Relaxed structures: SrPtTeO6

In SrPtTeO6, every Pt atom was replaced by Zr, Ru or Hf. Each began in the structure of SrPtTeO6, and the atoms and the lattice relaxed within its symmetry.

SrPtTeO6 (P312), relaxed in PBEsol (VASP):
{"group": "P312", "cell": {"a": 5.24, "c": 5.373}, "sites": [["O", "6l", 0.3715, 0.0068, 0.7021], ["Pt", "1d", "1/3", "2/3", 0.5], ["Sr", "1a", 0, 0, 0], ["Te", "1f", "2/3", "1/3", 0.5]]}

SrPtTeO6 (P312), relaxed in LDA (GPAW):
{"group": "P312", "cell": {"a": 5.169, "c": 5.283}, "sites": [["O", "6l", 0.3715, 0.0069, 0.7014], ["Pt", "1d", "1/3", "2/3", 0.5], ["Sr", "1a", 0, 0, 0], ["Te", "1f", "2/3", "1/3", 0.5]]}

SrPtTeO6 (P312), relaxed in N12 (VASP):
{"group": "P312", "cell": {"a": 5.221, "c": 5.363}, "sites": [["O", "6l", 0.3726, 0.0085, 0.6999], ["Pt", "1d", "1/3", "2/3", 0.5], ["Sr", "1a", 0, 0, 0], ["Te", "1f", "2/3", "1/3", 0.5]]}

SrPtTeO6 (P312), relaxed in r2SCAN0 (VASP):
{"group": "P312", "cell": {"a": 5.184, "c": 5.39}, "sites": [["O", "6l", 0.375, 0.0125, 0.6972], ["Pt", "1d", "1/3", "2/3", 0.5], ["Sr", "1a", 0, 0, 0], ["Te", "1f", "2/3", "1/3", 0.5]]}

SrZrTeO6 (P312), relaxed in N12 (VASP):
{"group": "P312", "cell": {"a": 5.391, "c": 5.254}, "sites": [["O", "6l", 0.3874, 0.022, 0.7053], ["Sr", "1a", 0, 0, 0], ["Te", "1f", "2/3", "1/3", 0.5], ["Zr", "1d", "1/3", "2/3", 0.5]]}

SrZrTeO6 (P312), relaxed in r2SCAN0 (VASP):
{"group": "P312", "cell": {"a": 5.378, "c": 5.252}, "sites": [["O", "6l", 0.3899, 0.0259, 0.7039], ["Sr", "1a", 0, 0, 0], ["Te", "1f", "2/3", "1/3", 0.5], ["Zr", "1d", "1/3", "2/3", 0.5]]}

SrRuTeO6 (P312), spin-polarized, relaxed in N12 (VASP):
{"group": "P312", "cell": {"a": 5.224, "c": 5.337}, "sites": [["O", "6l", 0.3751, 0.0027, 0.7011], ["Ru", "1d", "1/3", "2/3", 0.5], ["Sr", "1a", 0, 0, 0], ["Te", "1f", "2/3", "1/3", 0.5]]}

SrRuTeO6 (P312), spin-polarized, relaxed in r2SCAN0 (VASP):
{"group": "P312", "cell": {"a": 5.195, "c": 5.345}, "sites": [["O", "6l", 0.3844, 0.0107, 0.7003], ["Ru", "1d", "1/3", "2/3", 0.5], ["Sr", "1a", 0, 0, 0], ["Te", "1f", "2/3", "1/3", 0.5]]}

SrHfTeO6 (P312), relaxed in LDA (GPAW):
{"group": "P312", "cell": {"a": 5.328, "c": 5.167}, "sites": [["Hf", "1d", "1/3", "2/3", 0.5], ["O", "6l", 0.3875, 0.0215, 0.709], ["Sr", "1a", 0, 0, 0], ["Te", "1f", "2/3", "1/3", 0.5]]}

SrHfTeO6 (P312), relaxed in N12 (VASP):
{"group": "P312", "cell": {"a": 5.35, "c": 5.277}, "sites": [["Hf", "1d", "1/3", "2/3", 0.5], ["O", "6l", 0.3868, 0.0186, 0.7046], ["Sr", "1a", 0, 0, 0], ["Te", "1f", "2/3", "1/3", 0.5]]}

SrHfTeO6 (P312), relaxed in r2SCAN0 (VASP):
{"group": "P312", "cell": {"a": 5.335, "c": 5.275}, "sites": [["Hf", "1d", "1/3", "2/3", 0.5], ["O", "6l", 0.3892, 0.0225, 0.7031], ["Sr", "1a", 0, 0, 0], ["Te", "1f", "2/3", "1/3", 0.5]]}

SrHfTeO6 (P312), relaxed in HSE06 (VASP):
{"group": "P312", "cell": {"a": 5.362, "c": 5.322}, "sites": [["Hf", "1d", "1/3", "2/3", 0.5], ["O", "6l", 0.3887, 0.0216, 0.7029], ["Sr", "1a", 0, 0, 0], ["Te", "1f", "2/3", "1/3", 0.5]]}

SrHfTeO6 (P312), held on the lattice of SrPtTeO6, relaxed in r2SCAN (VASP):
{"group": "P312", "cell": {"a": 5.237, "c": 5.405}, "sites": [["Hf", "1d", "1/3", "2/3", 0.5], ["O", "6l", 0.3835, 0.0203, 0.7044], ["Sr", "1a", 0, 0, 0], ["Te", "1f", "2/3", "1/3", 0.5]]}

SrHfTeO6 (P312), held on the lattice of SrPtTeO6, relaxed in PBEsol (VASP):
{"group": "P312", "cell": {"a": 5.24, "c": 5.373}, "sites": [["Hf", "1d", "1/3", "2/3", 0.5], ["O", "6l", 0.3818, 0.0183, 0.7073], ["Sr", "1a", 0, 0, 0], ["Te", "1f", "2/3", "1/3", 0.5]]}

SrHfTeO6 (P312), held on the lattice of SrPtTeO6, relaxed in N12 (VASP):
{"group": "P312", "cell": {"a": 5.221, "c": 5.363}, "sites": [["Hf", "1d", "1/3", "2/3", 0.5], ["O", "6l", 0.3826, 0.0184, 0.7046], ["Sr", "1a", 0, 0, 0], ["Te", "1f", "2/3", "1/3", 0.5]]}

SrHfTeO6 (P312), held on the lattice of SrPtTeO6, relaxed in r2SCAN0 (VASP):
{"group": "P312", "cell": {"a": 5.184, "c": 5.39}, "sites": [["Hf", "1d", "1/3", "2/3", 0.5], ["O", "6l", 0.3837, 0.0221, 0.7024], ["Sr", "1a", 0, 0, 0], ["Te", "1f", "2/3", "1/3", 0.5]]}

SrHfTeO6 (P312), held on the lattice of SrPtTeO6, relaxed in HSE06 (VASP):
{"group": "P312", "cell": {"a": 5.212, "c": 5.42}, "sites": [["Hf", "1d", "1/3", "2/3", 0.5], ["O", "6l", 0.3834, 0.0212, 0.7028], ["Sr", "1a", 0, 0, 0], ["Te", "1f", "2/3", "1/3", 0.5]]}
